Relaxed point defects in NdSiSbO6 (P312)

Each is one defect in a periodic cell, named by the atoms that it adds and removes. Nearby atoms may have rearranged, and its site needn't be the most stable one. Unless it was free, the lattice is the bulk crystal's, which may come from another functional.

F in place of one O atom (FNd8O47Sb8Si8, charge -1), loosely relaxed in r2SCAN:
72
Lattice="-5.0024 -8.6644 0 -10.0048 0 0 0 0 -10.2128" pbc="T T T"
Nd -5.007 -8.66 -10.193
Nd -9.951 -8.445 -10.188
Nd -12.393 -4.487 -10.173
O -11.072 -6.727 -8.844
O -8.608 -6.183 -8.821
O -10.311 -4.346 -8.838
O -2.885 -2.845 -8.681
O -3.088 -0.299 -8.699
O -13.256 -8.638 -8.568
O -3.764 -5.808 -8.612
F -6.216 -4.956 -8.616
O -8.13 -2.549 -8.648
O -10.82 -1.498 -8.569
O -5.997 -0.996 -8.571
O -5.843 -7.245 -8.474
Sb -4.989 -2.83 -8.034
Si -9.997 -5.758 -7.719
Sb -7.608 -7.402 -7.609
Sb -12.582 -7.062 -7.611
Sb -9.798 -2.869 -7.612
Si -2.355 -1.606 -7.636
Si -7.4 -1.234 -7.584
Si -5.176 -5.914 -7.483
O -9.365 -7.127 -6.726
O -11.498 -5.646 -6.727
O -9.146 -4.525 -6.719
O -3.837 -1.855 -6.671
O -4.78 -4.472 -6.613
O -6.493 -2.359 -6.582
O -11.952 -8.525 -6.479
O -6.632 -6.133 -6.459
O -11.433 -2.713 -6.523
O -8.853 -1.548 -6.516
O -1.969 -0.238 -6.508
O -4.164 -6.901 -6.444
Nd -7.248 -4.157 -5.209
Nd -2.788 -4.213 -5.225
Nd -4.996 -0.299 -5.214
Nd -0.032 -0.019 -5.114
O -10.812 -7.073 -3.689
O -8.504 -5.807 -3.688
O -10.75 -4.447 -3.698
O -5.779 -6.98 -3.56
O -3.5 -5.882 -3.582
O -5.557 -4.43 -3.553
O -8.399 -2.683 -3.606
O -3.426 -2.567 -3.582
O -6.1 -1.643 -3.562
O -1.098 -1.506 -3.588
O -8.201 -0.162 -3.565
O -3.164 -0.056 -3.599
Si -10.024 -5.78 -2.725
Sb -12.477 -7.266 -2.616
Sb -7.492 -7.142 -2.615
Sb -10.105 -2.898 -2.634
Si -4.951 -5.767 -2.504
Si -7.567 -1.492 -2.519
Si -2.556 -1.377 -2.52
Sb -5.024 -2.878 -2.437
O -9.14 -6.893 -1.594
O -11.435 -5.957 -1.602
O -9.482 -4.441 -1.609
O -4.105 -6.97 -1.484
O -6.462 -5.853 -1.492
O -6.732 -2.718 -1.466
O -1.732 -2.649 -1.529
O -9.035 -1.636 -1.496
O -4.028 -1.484 -1.471
O -6.889 -0.149 -1.508
O -1.912 -0.048 -1.507
O -4.32 -4.43 -1.448
Nd -7.817 -4.337 -0.032

F in place of one O atom (FNd8O47Sb8Si8, atomic moments summing to 0.8 μB), loosely relaxed in r2SCAN:
72
Lattice="-5.0024 -8.6644 0 -10.0048 0 0 0 0 -10.2128" pbc="T T T"
Nd -12.409 -4.421 -10.204
Nd -0.013 -0.012 -10.206
O -10.954 -6.853 -8.774
O -8.556 -6.057 -8.753
F -5.954 -4.789 -8.781
O -10.434 -4.388 -8.782
O -3.658 -5.853 -8.663
O -3.094 -2.747 -8.691
O -8.223 -2.599 -8.667
O -6.024 -1.234 -8.657
O -3.106 -0.217 -8.68
O -5.829 -7.157 -8.565
O -0.91 -1.542 -8.625
O -8.21 -0.029 -8.625
Sb -4.975 -2.801 -7.828
Si -9.992 -5.77 -7.675
Sb -7.554 -7.323 -7.617
Sb -12.536 -7.131 -7.636
Si -5.081 -5.896 -7.565
Sb -9.886 -2.883 -7.617
Si -2.399 -1.523 -7.631
Si -7.461 -1.324 -7.624
O -9.274 -7.076 -6.664
O -11.491 -5.741 -6.682
O -9.235 -4.493 -6.664
O -4.593 -4.461 -6.688
O -11.91 -8.638 -6.55
O -6.556 -5.985 -6.569
O -11.541 -2.701 -6.563
O -6.576 -2.49 -6.603
O -3.876 -1.697 -6.614
O -8.907 -1.554 -6.556
O -4.148 -6.938 -6.509
O -1.893 -0.173 -6.546
Nd -2.692 -4.278 -5.152
Nd -7.371 -4.216 -5.138
Nd -5.01 -0.158 -5.124
Nd -10.003 -0.008 -5.093
O -10.741 -4.44 -3.663
O -10.835 -7.042 -3.643
O -5.821 -6.975 -3.578
O -3.519 -5.917 -3.586
O -8.535 -5.823 -3.647
O -5.565 -4.44 -3.579
O -8.402 -2.675 -3.6
O -3.396 -2.59 -3.578
O -6.089 -1.633 -3.568
O -1.09 -1.503 -3.583
O -8.17 -0.16 -3.565
O -3.17 -0.06 -3.581
Si -10.042 -5.772 -2.664
Sb -12.502 -7.266 -2.574
Sb -7.505 -7.156 -2.585
Sb -10.095 -2.879 -2.613
Si -4.974 -5.776 -2.518
Sb -5.017 -2.892 -2.472
Si -7.546 -1.492 -2.516
Si -2.556 -1.387 -2.523
O -9.156 -6.898 -1.552
O -11.468 -5.946 -1.561
O -9.501 -4.432 -1.575
O -4.149 -6.993 -1.494
O -6.476 -5.847 -1.503
O -4.328 -4.443 -1.471
O -6.715 -2.72 -1.48
O -1.718 -2.632 -1.512
O -9.014 -1.63 -1.492
O -4.022 -1.514 -1.479
O -6.883 -0.15 -1.495
O -1.924 -0.056 -1.493
Nd -7.792 -4.344 -0.051
Nd -9.953 -8.516 -0.003
